Relaxed surfaces of Bi2CdTe4 (R-3m)

Miller indices refer to the conventional cell with roughly a = 4.3 Å, c = 42.3 Å. A slab's termination, or an adsorbate's site, needn't be the most stable one. Unless it was free, the lattice is the bulk crystal's, which may come from another functional.

A (0001) slab (Bi2CdTe4), relaxed in r2SCAN+rVV10:
7
Lattice="4.3807 0 0 -2.1903 3.7938 0 0 0 25.3235" pbc="T T F"
Te 0 0 7.232
Bi 0 2.529 8.928
Te 2.19 1.265 11.006
Cd 0 0 12.662
Te 0 2.529 14.318
Bi 2.19 1.265 16.395
Te 0 0 18.091
